Relaxed structures: P63mc CdS(10-10) on Fm-3m SnF3(100)

4 cells of CdS(10-10) on 3 of SnF3(100), with [1-210] along [001]; the film is strained by +4.6% and −3.7% in the plane and −0.9% along its normal. The learned potential PET-MAD placed the film on the substrate, for up to three pairs of terminations. DFT then relaxed up to 6 Å on each side of the interface, with the rest of the substrate held and the rest of the film rigid, and the same atoms of each slab alone.

The interface (48 Cd, 90 F, 48 S and 30 Sn atoms), relaxed in r2SCAN+rVV10:
216
Lattice="6.1395 6.1395 0 -12.279 6.1395 0 0 0 56" pbc="T T F"
F -0.054 0.199 7.568
F -6.193 6.338 7.568
F -0.054 6.338 7.568
F -7.572 4.386 9.224
F -4.723 4.397 9.188
F -1.433 4.386 9.224
F 1.417 4.397 9.188
F -7.572 10.525 9.224
F -4.723 10.536 9.188
Sn -3.058 2.627 9.251
Sn -9.198 8.767 9.251
Sn -3.058 8.767 9.251
Sn -6.148 5.793 9.397
Sn -0.009 5.793 9.397
Sn -6.148 11.933 9.397
F -1.421 1.019 9.897
F -10.879 7.168 9.859
F -7.561 7.159 9.897
F -4.74 7.168 9.859
F -1.421 7.159 9.897
F 1.4 7.168 9.859
F -6.128 5.295 11.319
F 0.011 5.295 11.319
F -6.128 11.434 11.319
F -3.071 3.047 11.393
F -9.21 9.187 11.393
F -3.071 9.187 11.393
Sn 0 0 13.423
F -1.668 1.667 13.423
F 1.667 1.667 13.423
Sn -3.07 3.07 13.423
Sn 3.07 3.07 13.423
F -7.807 4.472 13.423
F -4.472 4.472 13.423
F -1.668 4.472 13.423
F 1.667 4.472 13.423
F 4.472 4.472 13.423
Sn -6.139 6.139 13.423
Sn 0 6.139 13.423
F -7.807 7.807 13.423
F -4.472 7.807 13.423
F -1.668 7.807 13.423
F 1.667 7.807 13.423
Sn -3.07 9.209 13.423
F -4.472 10.612 13.423
F -3.07 3.07 15.406
F 3.07 3.07 15.406
F -3.07 9.209 15.406
F 0 0 15.781
F -6.139 6.139 15.781
F 0 6.139 15.781
Sn 0 0 17.764
F -1.402 1.402 17.764
F 1.402 1.402 17.764
Sn -3.07 3.07 17.764
Sn 3.07 3.07 17.764
F -7.542 4.737 17.764
F -4.737 4.737 17.764
F -1.402 4.737 17.764
F 1.402 4.737 17.764
F 4.737 4.737 17.764
Sn -6.139 6.139 17.764
Sn 0 6.139 17.764
F -7.542 7.542 17.764
F -4.737 7.542 17.764
F -1.402 7.542 17.764
F 1.402 7.542 17.764
Sn -3.07 9.209 17.764
F -4.737 10.877 17.764
F 0 0 19.747
F -6.139 6.139 19.747
F 0 6.139 19.747
F -3.07 3.07 20.122
F 3.07 3.07 20.122
F -3.07 9.209 20.122
Sn 0 0 22.105
F -1.668 1.667 22.105
F 1.667 1.667 22.105
Sn -3.07 3.07 22.105
Sn 3.07 3.07 22.105
F -7.807 4.472 22.105
F -4.472 4.472 22.105
F -1.668 4.472 22.105
F 1.667 4.472 22.105
F 4.472 4.472 22.105
Sn -6.139 6.139 22.105
Sn 0 6.139 22.105
F -7.807 7.807 22.105
F -4.472 7.807 22.105
F -1.668 7.807 22.105
F 1.667 7.807 22.105
Sn -3.07 9.209 22.105
F -4.472 10.612 22.105
F -3.006 3.039 24.139
F 0.057 7.308 24.131
F -9.184 9.188 24.079
F -3.115 9.176 24.092
F -6.295 7.188 24.2
F -0.443 0.447 24.618
F 1.931 5.586 25.161
F -4.942 10.993 25.293
F -0.77 4.937 25.478
F -8.02 5.534 25.681
Sn 0.367 6.516 25.901
F -5.179 5.335 25.958
Sn -6.506 6.741 26.1
Sn -3.447 9.753 26.236
Sn -2.799 3.324 26.26
Sn 2.706 3.467 26.29
F -7.864 8.245 26.288
F 1.719 8.012 26.355
F 4.591 4.842 26.538
Sn 6.1 6.139 26.505
F -5.119 8.149 26.472
F -1.465 1.683 26.576
F -10.821 7.404 26.609
F -1.077 7.569 26.595
F -4.957 10.877 27.625
F 0.734 5.728 27.691
F -6.892 6.544 28.017
S -0.473 0.425 29.137
S 2.78 3.338 29.203
S -4.911 4.85 29.406
S -2.049 8.111 29.398
Cd -0.304 6.439 29.61
Cd -7.817 7.739 29.685
Cd -4.91 10.961 29.878
Cd -3.273 3.224 30.095
Cd 0.786 2.339 30.379
Cd 3.757 5.317 30.402
Cd -6.945 3.844 30.491
S -1.001 4.142 30.511
Cd -3.901 6.868 30.514
S -8.813 5.63 30.595
S 1.968 7.105 30.568
S -5.704 8.717 30.589
S 1.18 1.816 32.88
S 4.271 4.888 32.894
S -6.465 3.335 32.985
Cd -1.578 4.613 32.964
Cd -9.289 6.17 33.013
S -3.386 6.385 32.997
Cd 1.454 7.681 32.995
Cd -6.219 9.225 33.008
Cd -0.81 0.744 34.092
S -2.608 2.552 34.056
Cd 2.26 3.813 34.092
Cd -5.415 5.348 34.092
S 0.462 5.622 34.056
S -7.213 7.157 34.056
Cd -2.345 8.418 34.092
S -4.143 10.227 34.056
S -0.307 0.249 36.526
Cd -3.111 3.047 36.49
S 2.763 3.318 36.526
S -4.912 4.853 36.526
Cd -0.041 6.117 36.49
Cd -7.716 7.652 36.49
S -1.842 7.923 36.526
Cd -4.646 10.722 36.49
S -1.073 4.087 37.619
S -8.748 5.622 37.619
S 1.997 7.157 37.619
S -5.678 8.692 37.619
Cd 0.725 2.278 37.655
Cd -6.95 3.813 37.655
Cd 3.794 5.348 37.655
Cd -3.88 6.883 37.655
S 1.228 1.784 40.089
S -6.447 3.319 40.089
Cd -1.576 4.582 40.053
S 4.298 4.853 40.089
Cd -9.251 6.117 40.053
S -3.377 6.388 40.089
Cd 1.494 7.652 40.053
Cd -6.181 9.187 40.053
Cd -0.81 0.744 41.217
S -2.608 2.552 41.181
Cd 2.26 3.813 41.217
Cd -5.415 5.348 41.217
S 0.462 5.622 41.181
S -7.213 7.157 41.181
Cd -2.345 8.418 41.217
S -4.143 10.227 41.181
Cd -3.111 3.047 43.616
Cd -0.041 6.117 43.616
Cd -7.716 7.652 43.616
Cd -4.646 10.722 43.616
S -0.307 0.249 43.652
S 2.763 3.318 43.652
S -4.912 4.853 43.652
S -1.842 7.923 43.652
Cd 0.693 2.318 44.703
Cd -6.982 3.853 44.703
Cd 3.762 5.388 44.703
Cd -3.912 6.922 44.703
S -1.103 4.111 44.761
S -8.777 5.646 44.761
S 1.967 7.181 44.761
S -5.707 8.716 44.761
S 1.202 1.814 47.151
S -6.472 3.349 47.151
S 4.272 4.884 47.151
S -3.402 6.419 47.151
Cd -1.578 4.594 47.262
Cd -9.253 6.129 47.262
Cd 1.491 7.664 47.262
Cd -6.183 9.199 47.262
Cd -1.102 1.048 47.742
Cd 1.968 4.118 47.742
Cd -5.706 5.653 47.742
Cd -2.636 8.723 47.742
S -2.738 2.683 48.429
S 0.331 5.753 48.429
S -7.343 7.288 48.429
S -4.273 10.358 48.429

The strained slab of P63mc CdS(10-10) alone (48 Cd and 48 S atoms), relaxed in r2SCAN+rVV10:
96
Lattice="6.1395 6.1395 0 -12.279 6.1395 0 0 0 33.6" pbc="T T F"
S -0.429 0.368 7.226
S 2.641 3.438 7.225
S -5.034 4.974 7.224
S -1.963 8.042 7.226
Cd -3.397 3.339 7.913
Cd -0.327 6.409 7.914
Cd -8.002 7.944 7.913
Cd -4.932 11.013 7.913
Cd 0.727 2.283 8.391
Cd -6.947 3.817 8.391
Cd 3.797 5.352 8.391
Cd -3.877 6.887 8.391
S -1.096 4.108 8.502
S -8.771 5.643 8.501
S 1.975 7.178 8.502
S -5.701 8.713 8.501
S 1.2 1.8 10.896
S -6.474 3.334 10.898
S 4.271 4.87 10.896
Cd -9.281 6.148 10.95
S -3.404 6.404 10.898
Cd 1.464 7.683 10.95
Cd -6.211 9.218 10.95
Cd -1.606 4.613 10.95
Cd -0.808 0.735 12.039
S -2.606 2.544 12.003
Cd 2.262 3.805 12.039
Cd -5.413 5.34 12.039
S 0.464 5.614 12.003
S -7.21 7.149 12.003
Cd -2.343 8.409 12.039
S -4.141 10.218 12.003
Cd -3.109 3.039 14.437
Cd -0.039 6.109 14.437
Cd -7.713 7.644 14.437
Cd -4.644 10.713 14.437
S -0.305 0.24 14.474
S 2.765 3.31 14.474
S -4.909 4.845 14.474
S -1.84 7.915 14.474
Cd 0.727 2.27 15.602
Cd -6.947 3.805 15.602
S -1.071 4.079 15.566
Cd 3.797 5.34 15.602
S -8.745 5.614 15.566
Cd -3.878 6.875 15.602
S 1.999 7.149 15.566
S -5.676 8.683 15.566
S 1.23 1.775 18.036
S -6.444 3.31 18.036
Cd -1.574 4.574 18
S 4.3 4.845 18.036
Cd -9.248 6.109 18
S -3.374 6.38 18.036
Cd 1.496 7.644 18
Cd -6.178 9.179 18
S -2.606 2.544 19.128
S 0.464 5.614 19.128
S -7.21 7.149 19.128
S -4.141 10.218 19.128
Cd -0.808 0.735 19.164
Cd 2.262 3.805 19.164
Cd -5.413 5.34 19.164
Cd -2.343 8.409 19.164
S -0.305 0.24 21.599
Cd -3.109 3.039 21.563
S 2.765 3.31 21.599
S -4.909 4.845 21.599
Cd -0.039 6.109 21.563
Cd -7.713 7.644 21.563
S -1.84 7.915 21.599
Cd -4.644 10.713 21.563
Cd 0.695 2.309 22.65
Cd -6.979 3.844 22.65
S -1.1 4.103 22.708
Cd 3.765 5.379 22.65
S -8.775 5.638 22.708
Cd -3.91 6.914 22.65
S 1.969 7.172 22.708
S -5.705 8.707 22.708
S 1.205 1.806 25.098
S -6.47 3.341 25.098
S 4.275 4.875 25.098
S -3.4 6.41 25.098
Cd -1.576 4.586 25.209
Cd -9.25 6.121 25.209
Cd 1.494 7.655 25.209
Cd -6.181 9.19 25.209
Cd -1.099 1.04 25.689
Cd 1.97 4.11 25.689
Cd -5.704 5.645 25.689
Cd -2.634 8.714 25.689
S -2.736 2.675 26.376
S 0.334 5.745 26.376
S -7.341 7.279 26.376
S -4.271 10.349 26.376
